Relaxed structures from a DFT study of Cl on N's site in free-standing monolayer h-BN

They can include metastable forms and reference structures, such as a clean host or a free molecule. Learned potentials proposed many of the starting structures, and made any amorphous part.

A slab (B144ClN143), relaxed in r2SCAN+rVV10:
288
Lattice="29.9931 0 0 -14.9966 25.9748 0 0 0 16" pbc="T T F"
B 12.493 0.002 6.723
B 14.992 0 6.708
B 17.491 -0.002 6.694
N 12.498 1.446 6.725
N 14.997 1.443 6.71
N 17.496 1.441 6.695
N 19.995 1.439 6.68
N 22.495 1.434 6.677
N 24.996 1.426 6.694
N 27.498 1.404 6.732
B 26.255 2.136 6.728
B 11.25 2.169 6.739
B 13.749 2.167 6.718
B 16.248 2.165 6.703
B 18.747 2.162 6.689
B 21.247 2.158 6.682
B 23.749 2.151 6.693
N 11.255 3.612 6.741
N 13.753 3.61 6.72
N 16.252 3.608 6.705
N 18.753 3.605 6.693
N 21.256 3.601 6.692
N 23.763 3.592 6.711
B 12.505 4.333 6.73
B 15.004 4.331 6.713
B 17.504 4.329 6.699
B 20.006 4.324 6.694
B 22.511 4.316 6.706
B 25.023 4.3 6.74
N 12.507 5.777 6.73
N 15.006 5.775 6.712
N 17.506 5.772 6.699
N 20.008 5.767 6.698
N 22.513 5.758 6.716
B 11.258 6.5 6.74
B 13.757 6.498 6.72
B 16.257 6.496 6.704
B 18.758 6.491 6.697
B 21.261 6.484 6.707
B 23.768 6.471 6.737
N 11.258 7.943 6.735
N 13.758 7.942 6.717
N 16.257 7.94 6.702
N 18.758 7.935 6.696
N 21.26 7.928 6.709
N 23.764 7.915 6.74
B 22.513 8.644 6.723
B 10.009 8.665 6.741
B 12.508 8.664 6.724
B 15.008 8.663 6.707
B 17.508 8.66 6.696
B 20.009 8.654 6.7
N -4.985 10.076 6.748
N 7.506 10.106 6.745
N 10.007 10.108 6.734
N 12.507 10.108 6.721
N 15.007 10.107 6.705
N 17.506 10.104 6.694
N 20.007 10.099 6.699
N 22.507 10.089 6.721
B -6.235 10.807 6.732
B 6.254 10.823 6.745
B 8.756 10.827 6.737
B 11.256 10.829 6.726
B 13.756 10.83 6.712
B 16.256 10.829 6.698
B 18.756 10.825 6.695
B 21.257 10.818 6.709
N -3.745 12.248 6.742
N -1.248 12.247 6.745
N -6.242 12.254 6.729
N 1.249 12.252 6.743
N 3.749 12.258 6.738
N 6.251 12.265 6.735
N 8.753 12.27 6.732
N 11.255 12.273 6.724
N 13.755 12.274 6.711
N 16.254 12.273 6.699
N 18.753 12.27 6.697
N 21.252 12.263 6.709
B -7.492 12.983 6.72
B -4.994 12.976 6.733
B -2.498 12.973 6.739
B -0.001 12.973 6.738
B 2.498 12.977 6.734
B 4.999 12.983 6.732
B 7.501 12.988 6.731
B 10.003 12.992 6.728
B 12.504 12.995 6.719
B 15.004 12.997 6.707
B 17.503 12.996 6.7
B 20.002 12.991 6.705
N -7.499 14.43 6.722
N -5 14.423 6.729
N -2.502 14.419 6.729
N -0.004 14.419 6.726
N 2.495 14.421 6.725
N 4.996 14.426 6.726
N 7.499 14.431 6.728
N 10.001 14.435 6.727
N 12.502 14.439 6.721
N 15.001 14.442 6.713
N 17.499 14.441 6.71
N 19.997 14.437 6.713
B -3.752 15.145 6.727
B -1.254 15.142 6.724
B 1.245 15.143 6.722
B 3.745 15.145 6.723
B 6.246 15.148 6.725
B -8.748 15.159 6.723
B -6.25 15.151 6.727
B 8.749 15.153 6.726
B 11.251 15.159 6.725
B 13.751 15.164 6.721
B 16.25 15.166 6.718
B 18.747 15.165 6.718
N -8.755 16.607 6.734
N -6.256 16.598 6.73
N -3.756 16.591 6.723
N -1.257 16.588 6.717
N 1.243 16.587 6.717
N 3.743 16.588 6.718
N 6.244 16.591 6.721
N 8.746 16.596 6.722
N 11.249 16.602 6.725
N 13.749 16.608 6.728
N 16.246 16.612 6.732
N 18.742 16.612 6.734
B -10.005 17.336 6.743
B -7.506 17.326 6.737
B -5.006 17.318 6.727
B -2.507 17.312 6.718
B -0.008 17.31 6.715
B 2.492 17.309 6.715
B 4.992 17.31 6.717
B 7.494 17.313 6.718
B 9.996 17.319 6.721
B 12.498 17.328 6.727
B 14.996 17.335 6.736
B 17.493 17.339 6.743
N -7.512 18.772 6.746
N -5.01 18.763 6.728
N -2.51 18.757 6.716
N -0.01 18.754 6.712
N 2.49 18.753 6.712
N 4.99 18.753 6.71
N 7.491 18.755 6.708
N 9.994 18.761 6.713
N 12.496 18.772 6.728
N 14.994 18.782 6.748
B -6.26 19.49 6.739
B -3.76 19.482 6.721
B -1.26 19.478 6.713
B 1.24 19.476 6.71
B 3.74 19.475 6.707
B 6.24 19.475 6.703
B 8.74 19.477 6.704
B 11.243 19.486 6.717
B 13.744 19.501 6.741
N -6.264 20.935 6.745
N -3.761 20.927 6.722
N -1.26 20.922 6.711
N 1.239 20.919 6.707
N 3.739 20.918 6.701
N 6.237 20.917 6.691
N 8.737 20.918 6.69
N 11.24 20.928 6.708
N 13.742 20.948 6.744
B -2.51 21.646 6.716
B -0.01 21.643 6.709
B 2.489 21.641 6.702
B 4.988 21.639 6.691
B 7.486 21.638 6.683
B 9.985 21.639 6.691
B -5.012 21.652 6.735
B 12.487 21.656 6.722
N -5.011 23.095 6.739
N -2.509 23.09 6.717
N -0.009 23.087 6.708
N 2.49 23.084 6.698
N 4.988 23.082 6.682
N 7.484 23.08 6.67
N 9.98 23.079 6.677
N 12.483 23.098 6.716
B -3.759 23.814 6.728
B -1.258 23.81 6.712
B 1.241 23.808 6.702
B 3.739 23.806 6.688
B 6.236 23.803 6.672
B 8.732 23.801 6.668
B 11.226 23.797 6.689
B 13.728 23.834 6.746
N 3.742 25.249 6.685
N 6.238 25.246 6.669
N 8.731 25.243 6.665
N 11.216 25.235 6.682
N -3.756 25.257 6.731
N -1.255 25.254 6.713
N 1.244 25.251 6.702
N 13.715 25.276 6.74
B 12.45 25.947 6.71
B 4.991 25.97 6.678
B 7.486 25.967 6.669
B 9.976 25.962 6.677
B 7.489 0.012 6.811
B 9.992 0.006 6.751
B 29.863 0.165 6.806
N 9.999 1.449 6.754
N 7.501 1.454 6.817
B 28.822 1.969 6.801
B 8.753 2.172 6.784
N 8.758 3.615 6.784
N 26.278 3.569 6.756
B -2.432 4.233 6.816
B 7.512 4.338 6.822
B 10.008 4.336 6.759
N -2.457 5.695 6.821
N 25.021 5.741 6.756
N 7.512 5.78 6.806
N 10.009 5.779 6.756
B -3.711 6.44 6.784
B -1.223 6.442 6.846
B 6.264 6.501 6.822
B 8.761 6.501 6.771
N -3.724 7.892 6.777
N -1.233 7.893 6.809
N 1.258 7.912 6.84
N 3.76 7.934 6.816
N 6.26 7.942 6.785
N 8.759 7.943 6.757
B -4.975 8.627 6.755
B -2.481 8.622 6.783
B 0.009 8.63 6.809
B 2.505 8.645 6.809
B 5.008 8.658 6.785
B 7.509 8.664 6.761
N -2.489 10.071 6.767
N 0.005 10.077 6.776
N 2.503 10.088 6.771
N 5.005 10.1 6.757
B -3.738 10.8 6.752
B -1.244 10.801 6.762
B 1.252 10.807 6.763
B 3.751 10.815 6.754
N -10.013 18.785 6.76
N 17.487 18.787 6.763
B -11.263 19.517 6.773
B -8.762 19.502 6.76
B 16.238 19.513 6.765
N -8.769 20.948 6.774
N -11.274 20.968 6.794
N 16.232 20.963 6.783
B -12.525 21.706 6.805
B -10.02 21.68 6.795
B -7.515 21.662 6.766
B 14.986 21.685 6.768
N -10.027 23.125 6.819
N -7.516 23.105 6.779
N 14.98 23.138 6.778
N -12.542 23.164 6.838
B -8.768 23.832 6.815
B -6.262 23.82 6.763
B -13.797 23.916 6.831
N -8.765 25.273 6.845
N -6.258 25.263 6.77
B 4.983 0.023 6.916
N 5.006 1.462 6.944
B 6.258 2.178 6.879
N -1.163 3.459 6.879
N 6.265 3.619 6.885
N 0.023 5.717 6.926
N 2.52 5.769 6.94
N 5.017 5.781 6.884
B 1.262 6.468 6.911
B 3.765 6.495 6.877
B -11.279 23.859 6.857
N -11.284 25.301 6.935
N -13.832 25.403 6.888
B 5.022 4.343 6.952
B 2.465 0.065 7.064
B 3.776 2.187 7.111
N 3.781 3.626 7.095
B 0.038 4.267 7.057
B 2.532 4.342 7.108
N 2.536 1.477 7.328
N 1.296 3.623 7.325
B 1.444 2.278 7.804
Cl 0.606 1.796 9.335

A slab (B81ClN80, charge -1, net moment 1 μB), relaxed in rev-vdW-DF2:
162
Lattice="22.5838 0 0 -11.2919 19.5581 0 0 0 16" pbc="T T F"
B 4.96 0.003 6.646
B 7.494 0.002 6.598
B 10.026 0.002 6.585
B 12.558 0.002 6.584
B 15.09 0.002 6.597
B 17.623 0.003 6.645
N 2.335 1.441 6.649
N 4.932 1.447 6.615
N 7.485 1.449 6.586
N 10.024 1.449 6.575
N 12.56 1.449 6.574
N 15.099 1.449 6.585
N 17.651 1.447 6.614
N 20.248 1.441 6.649
B -0.972 2.161 6.646
B 0.972 2.161 6.646
B 3.625 2.152 6.635
B 6.204 2.162 6.603
B 8.752 2.166 6.585
B 11.292 2.167 6.579
B 13.831 2.166 6.584
B 16.38 2.162 6.601
B 18.959 2.152 6.634
N 6.234 3.612 6.618
N 8.763 3.614 6.602
N 11.292 3.615 6.597
N 13.821 3.614 6.601
N 16.35 3.612 6.616
B 7.496 4.331 6.626
B 10.027 4.333 6.614
B 12.557 4.333 6.614
B 15.088 4.331 6.624
N 10.031 5.783 6.648
N 12.553 5.783 6.647
N -1.26 16.673 6.636
N 1.26 16.673 6.636
B -2.523 17.394 6.628
B 0 17.394 6.619
B 2.523 17.394 6.627
N -5.056 18.841 6.624
N -2.528 18.841 6.597
N 0 18.841 6.59
N 2.528 18.841 6.596
N 5.055 18.841 6.623
N 3.708 3.608 6.665
N 18.876 3.608 6.664
B 4.967 4.326 6.662
B 17.617 4.325 6.66
N 4.994 5.783 6.71
N 7.51 5.782 6.662
N 15.073 5.782 6.66
N 17.59 5.783 6.708
B 6.25 6.504 6.7
B 8.77 6.504 6.672
B 11.292 6.504 6.667
B 13.814 6.504 6.671
B 16.333 6.504 6.699
N 6.263 7.958 6.73
N 8.776 7.955 6.71
N 11.292 7.954 6.706
N 13.808 7.955 6.708
N 16.321 7.958 6.728
B 7.519 8.681 6.731
B 10.034 8.679 6.727
B 12.55 8.679 6.727
B 15.064 8.681 6.73
N -3.767 12.324 6.744
N -1.256 12.331 6.745
N 1.256 12.331 6.745
N 3.767 12.324 6.744
B -5.024 13.047 6.744
B 5.024 13.047 6.744
B -2.513 13.052 6.729
B 0 13.054 6.727
B 2.513 13.052 6.729
N -5.027 14.495 6.726
N -2.515 14.501 6.696
N 0 14.502 6.689
N 2.515 14.501 6.696
N 5.027 14.495 6.725
B -3.775 15.223 6.693
B -1.259 15.225 6.674
B 1.259 15.225 6.673
B 3.774 15.223 6.692
B 6.287 15.221 6.75
N -6.294 16.668 6.73
N -3.779 16.671 6.658
N 3.779 16.671 6.657
N 6.293 16.668 6.728
B -5.044 17.395 6.668
B 5.044 17.395 6.667
N -7.58 18.842 6.736
N 7.58 18.841 6.735
B 2.433 0.009 6.848
B 20.15 0.009 6.847
N -1.205 3.623 6.808
N 1.205 3.623 6.808
B -2.456 4.328 6.771
B 2.456 4.328 6.772
N -2.489 5.794 6.81
N 2.489 5.795 6.811
B -3.741 6.511 6.766
B -1.251 6.539 6.849
B 1.251 6.539 6.85
B 3.741 6.511 6.768
N -3.755 7.969 6.778
N -1.255 7.991 6.838
N 1.255 7.991 6.839
N 3.756 7.969 6.78
B -5.01 8.688 6.755
B -2.507 8.704 6.803
B 0 8.71 6.831
B 2.507 8.704 6.804
B 5.01 8.688 6.757
N -5.016 10.142 6.759
N 5.016 10.142 6.76
N 7.525 10.133 6.755
N 10.036 10.129 6.766
N 12.548 10.129 6.766
N 15.059 10.133 6.754
N -2.51 10.156 6.784
N 0 10.162 6.8
N 2.51 10.156 6.785
B -6.272 10.864 6.758
B -3.765 10.874 6.763
B -1.255 10.881 6.778
B 1.255 10.881 6.779
B 3.765 10.874 6.763
B 6.272 10.864 6.759
B 8.781 10.857 6.775
B 11.292 10.855 6.79
B 13.803 10.857 6.775
N -6.275 12.314 6.762
N 6.275 12.314 6.762
N 8.783 12.306 6.805
N 11.292 12.302 6.839
N 13.801 12.306 6.805
B 7.532 13.039 6.788
B 15.052 13.039 6.789
N -7.535 14.487 6.796
N 7.535 14.487 6.795
B -6.287 15.221 6.751
B -7.557 17.397 6.786
B 7.557 17.397 6.785
B 0 4.391 6.853
N 0 5.836 6.877
B 10.038 13.033 6.85
B 12.546 13.033 6.85
N 10.039 14.477 6.904
N 12.545 14.477 6.905
B 8.791 15.215 6.859
B 13.792 15.215 6.86
N -8.797 16.658 6.877
N 8.796 16.658 6.876
B 11.292 15.209 6.967
B 10.046 17.391 7.041
B 12.537 17.391 7.042
N 11.292 16.645 7.079
N -10.049 18.826 7.159
N 10.049 18.826 7.159
B 11.292 19.468 7.637
Cl -0.001 0.431 9.426

A slab (B144ClN143, charge -1, net moment 1 μB), relaxed in r2SCAN+rVV10:
288
Lattice="29.9931 0 0 -14.9966 25.9748 0 0 0 16" pbc="T T F"
B 4.932 0.001 6.637
B 7.451 0 6.588
B 9.969 0 6.58
B 12.483 0 6.579
B 14.997 0.001 6.578
B 17.51 0.001 6.575
B 20.025 0 6.571
B 22.542 0 6.578
B 25.062 0.002 6.627
N 2.322 1.434 6.631
N 4.904 1.44 6.591
N 7.443 1.441 6.566
N 9.966 1.442 6.565
N 12.482 1.443 6.571
N 14.997 1.443 6.571
N 17.511 1.443 6.567
N 20.027 1.442 6.559
N 22.55 1.442 6.559
N 25.089 1.441 6.586
N 27.67 1.434 6.628
B 3.603 2.144 6.612
B 26.39 2.144 6.61
B -0.962 2.152 6.642
B 0.962 2.152 6.641
B 6.167 2.153 6.577
B 8.701 2.157 6.567
B 11.222 2.159 6.571
B 13.739 2.16 6.575
B 16.254 2.16 6.573
B 18.771 2.159 6.566
B 21.292 2.158 6.56
B 23.826 2.154 6.572
N 3.687 3.594 6.644
N 6.2 3.598 6.585
N 8.714 3.6 6.575
N 11.228 3.602 6.583
N 13.74 3.603 6.589
N 16.253 3.603 6.586
N 18.765 3.602 6.577
N 21.279 3.601 6.571
N 23.794 3.598 6.584
N 26.306 3.594 6.647
B 4.939 4.309 6.635
B 7.454 4.315 6.593
B 9.969 4.318 6.591
B 12.483 4.32 6.599
B 14.997 4.321 6.602
B 17.51 4.32 6.595
B 20.024 4.319 6.586
B 22.539 4.315 6.592
B 25.054 4.309 6.639
N 7.471 5.761 6.626
N 9.979 5.763 6.619
N 12.487 5.764 6.629
N 14.997 5.764 6.633
N 17.506 5.764 6.625
N 20.014 5.763 6.615
N 22.522 5.762 6.628
B 8.723 6.481 6.639
B 11.232 6.482 6.642
B 16.251 6.483 6.649
B 18.761 6.482 6.639
B 21.27 6.481 6.639
N -5.015 23.095 6.64
N -2.508 23.096 6.628
N 0 23.096 6.623
N 2.508 23.096 6.622
N 5.015 23.095 6.626
B -6.274 23.816 6.633
B -3.764 23.815 6.617
B -1.255 23.815 6.611
B 1.255 23.815 6.608
B 3.764 23.815 6.608
B 6.274 23.816 6.618
N -8.794 25.257 6.62
N -6.28 25.257 6.593
N -3.767 25.257 6.587
N -1.256 25.257 6.584
N 1.256 25.257 6.583
N 3.767 25.257 6.58
N 6.28 25.257 6.582
N 8.794 25.257 6.607
N 4.968 5.761 6.688
N 25.025 5.761 6.696
B 6.217 6.479 6.672
B 13.742 6.483 6.651
B 23.776 6.48 6.678
N 6.232 7.929 6.707
N 8.734 7.927 6.675
N 11.238 7.926 6.682
N 13.744 7.926 6.694
N 16.25 7.926 6.692
N 18.755 7.927 6.68
N 21.26 7.927 6.678
N 23.761 7.929 6.716
B 7.482 8.648 6.703
B 9.985 8.647 6.697
B 12.49 8.646 6.711
B 14.997 8.646 6.718
B 17.503 8.647 6.71
B 20.008 8.647 6.699
B 22.511 8.648 6.711
N 7.49 10.095 6.731
N 9.991 10.092 6.735
N 20.002 10.092 6.741
N 22.503 10.095 6.742
B 8.74 10.815 6.745
B 2.502 17.327 6.746
B 5.003 17.325 6.749
N -5.004 18.768 6.748
N -2.503 18.77 6.731
N 0 18.771 6.724
N 2.503 18.77 6.72
N 5.005 18.768 6.726
B -3.755 19.49 6.723
B -1.252 19.491 6.712
B 1.252 19.491 6.706
B 3.755 19.49 6.707
B 6.258 19.489 6.726
N -6.26 20.931 6.716
N -3.757 20.933 6.689
N -1.252 20.934 6.678
N 1.253 20.934 6.674
N 3.757 20.933 6.675
N 6.26 20.931 6.694
B -7.516 21.654 6.722
B -5.012 21.654 6.681
B -2.506 21.654 6.664
B 0 21.654 6.658
B 2.506 21.654 6.656
B 5.012 21.654 6.664
B 7.516 21.654 6.699
N -7.521 23.095 6.674
N 7.522 23.095 6.654
N 10.024 23.094 6.744
B -8.781 23.818 6.683
B 8.782 23.818 6.665
N -11.305 25.259 6.739
N 11.305 25.26 6.729
B 2.418 0.011 6.847
B 27.574 0.011 6.841
N -1.199 3.61 6.828
N 1.199 3.61 6.824
B -2.442 4.31 6.782
B 2.442 4.31 6.776
N -2.477 5.771 6.843
N 2.477 5.771 6.833
B -3.721 6.485 6.784
B 3.721 6.485 6.773
N -3.737 7.937 6.809
N 3.737 7.937 6.796
B -4.985 8.654 6.768
B 2.495 8.668 6.849
B 4.985 8.653 6.756
N -4.993 10.102 6.782
N -2.498 10.115 6.849
N 2.498 10.115 6.839
N 4.993 10.102 6.768
N 12.493 10.09 6.756
N 14.997 10.09 6.768
N 17.5 10.09 6.758
B -6.242 10.82 6.768
B -3.746 10.829 6.813
B 3.746 10.829 6.8
B 6.242 10.82 6.754
B 11.242 10.813 6.765
B 13.745 10.811 6.786
B 16.248 10.812 6.788
B 18.751 10.813 6.771
B 21.253 10.815 6.756
N -6.246 12.266 6.783
N -3.748 12.275 6.807
N -1.25 12.28 6.834
N 1.25 12.28 6.829
N 3.749 12.275 6.793
N 6.246 12.266 6.766
N 8.745 12.26 6.771
N 11.245 12.257 6.802
N 13.746 12.255 6.831
N 16.247 12.255 6.836
N 18.749 12.257 6.813
N 21.249 12.261 6.788
B -7.496 12.986 6.792
B -4.998 12.992 6.794
B -2.499 12.997 6.813
B 0 13 6.822
B 2.5 12.997 6.803
B 4.998 12.992 6.777
B 7.496 12.986 6.773
B 9.995 12.981 6.798
B 12.495 12.978 6.835
B 17.498 12.978 6.845
B 19.998 12.981 6.815
N -7.498 14.431 6.806
N -5 14.437 6.793
N -2.5 14.442 6.797
N 0 14.444 6.799
N 2.5 14.442 6.786
N 5 14.437 6.773
N 7.498 14.431 6.782
N 9.997 14.425 6.818
N 19.996 14.425 6.841
B -8.749 15.151 6.827
B -6.25 15.156 6.797
B -3.751 15.161 6.788
B -1.25 15.163 6.788
B 1.25 15.163 6.783
B 3.751 15.161 6.772
B 6.25 15.156 6.773
B 8.749 15.151 6.801
N -8.75 16.595 6.833
N -6.251 16.6 6.791
N -3.751 16.604 6.772
N -1.251 16.607 6.766
N 1.251 16.607 6.761
N 3.752 16.604 6.755
N 6.252 16.6 6.765
N 8.75 16.595 6.803
B -7.503 17.321 6.804
B -5.003 17.325 6.771
B -2.502 17.327 6.757
B 0 17.328 6.751
B 7.503 17.321 6.775
B 10.001 17.317 6.832
N -7.505 18.764 6.788
N 7.505 18.764 6.758
N 10.003 18.759 6.826
B -8.757 19.487 6.808
B -6.257 19.489 6.751
B 8.758 19.487 6.778
N -8.761 20.929 6.777
N 8.761 20.929 6.75
B -10.015 21.654 6.809
B 10.016 21.654 6.785
N -10.023 23.094 6.764
B -11.282 23.823 6.819
B 11.282 23.823 6.804
B 0 4.371 6.885
N 0 5.812 6.935
B -1.245 6.511 6.906
B 1.245 6.511 6.9
N -1.249 7.958 6.91
N 1.249 7.958 6.903
B -2.495 8.668 6.86
B 0 8.673 6.906
N 0 10.12 6.882
B -1.249 10.835 6.859
B 1.249 10.835 6.853
B 14.997 12.978 6.856
N 12.496 14.422 6.866
N 14.997 14.42 6.894
N 17.497 14.422 6.881
B 11.247 15.147 6.851
B 13.746 15.145 6.897
B 16.247 15.145 6.905
B 18.746 15.147 6.872
N 11.248 16.59 6.865
N 13.747 16.587 6.924
N 16.246 16.587 6.934
N 18.745 16.59 6.89
B -10.001 17.317 6.861
B 12.498 17.314 6.904
B 14.996 17.312 6.948
B 17.495 17.314 6.922
N -10.003 18.759 6.856
N 12.499 18.754 6.918
N 17.494 18.754 6.937
B 11.254 19.484 6.869
B 18.739 19.484 6.894
N -11.257 20.924 6.882
N 11.257 20.924 6.859
B 12.508 21.652 6.93
B 17.485 21.652 6.945
N -12.514 23.088 6.936
N 12.514 23.089 6.923
N 14.996 18.752 6.979
B 13.749 19.481 6.968
B 16.244 19.48 6.978
N 13.749 20.918 7.002
N 16.244 20.918 7.011
B 14.996 21.649 7.06
N 14.996 23.079 7.148
B 13.757 23.823 7.087
B 16.236 23.823 7.093
N -13.76 25.253 7.18
N 13.758 25.252 7.175
B 14.995 25.901 7.654
Cl -0.005 0.428 9.441
